Relaxed structures: P4/mmm BaNb4O6(001) on Fm-3m TiC(100)

1 cell of BaNb4O6(001) on 2 of TiC(100), with [010] along [001]; the film is strained by +3.5% and +3.5% in the plane and −2.4% along its normal. The learned potential PET-MAD placed the film on the substrate, for up to three pairs of terminations. DFT then relaxed up to 6 Å on each side of the interface, with the rest of the substrate held and the rest of the film rigid, and the same atoms of each slab alone.

The interface (2 Ba, 12 C, 8 Nb, 12 O and 12 Ti atoms), relaxed in r2SCAN+rVV10:
46
Lattice="3.0589 3.0589 0 -3.0589 3.0589 0 0 0 40.32" pbc="T T F"
C -0.001 3.059 6.668
C 3.058 3.059 6.668
Ti 1.528 1.53 6.769
Ti 1.528 4.589 6.769
C 1.528 1.529 8.842
C 1.528 4.588 8.842
Ti -0.001 0.002 8.858
Ti -0.001 3.061 8.858
Ti -1.53 1.532 11.003
Ti 1.528 1.532 11.003
C 0 3.058 10.995
C 3.058 3.058 10.995
Ti -0.001 0.001 13.164
C -1.53 1.53 13.165
C 1.529 1.53 13.156
Ti -0.001 3.06 13.164
C 0 0.001 15.326
Ti -1.53 1.53 15.312
Ti 1.529 1.53 15.316
C 0 3.059 15.326
C 1.529 1.53 17.442
Ti 0 0.001 17.462
C -1.53 1.53 17.51
Ti 0 3.059 17.462
O 0 0 19.628
Nb -1.529 1.53 19.641
O 0 3.059 19.628
O 1.53 1.53 21.693
Nb -3.056 3.057 21.687
Nb 0.007 3.066 21.687
Nb -1.53 1.53 23.655
O 0.001 0.002 23.773
O 0 3.058 23.773
Ba 1.529 1.53 25.69
O 1.525 4.587 25.691
O 0 0.001 27.606
O -0.001 3.057 27.608
Nb 1.527 4.587 27.729
O 1.526 1.528 29.714
Nb 0.008 3.073 29.68
Nb -0.002 6.114 29.68
Nb -1.531 1.531 31.676
O 0.003 0.005 31.794
O -0.004 3.055 31.793
Ba 1.532 1.534 33.487
O 1.51 4.575 33.657

The strained slab of P4/mmm BaNb4O6(001) alone (2 Ba, 8 Nb and 12 O atoms), relaxed in r2SCAN+rVV10:
22
Lattice="3.0589 3.0589 0 -3.0589 3.0589 0 0 0 28" pbc="T T F"
O -3.056 3.059 6.983
O 0.001 3.057 6.983
Nb -1.525 1.532 7.099
Nb -0.003 0.007 9.007
Nb 0 3.053 9.007
O -1.526 4.588 9.063
Nb -1.526 1.529 11.017
O -3.057 3.059 11.123
O 0.002 3.06 11.122
O -1.53 1.53 13.034
Ba -1.526 4.591 13.033
O 0.003 0.003 14.949
O 0.003 3.059 14.951
Nb -1.529 1.531 15.072
Nb 0.011 3.075 17.023
Nb 0.001 6.116 17.023
O 1.529 1.53 17.057
Nb -1.528 1.533 19.019
O 0.006 0.007 19.137
O -0.001 3.057 19.136
Ba 1.535 1.536 20.83
O 1.514 4.577 21
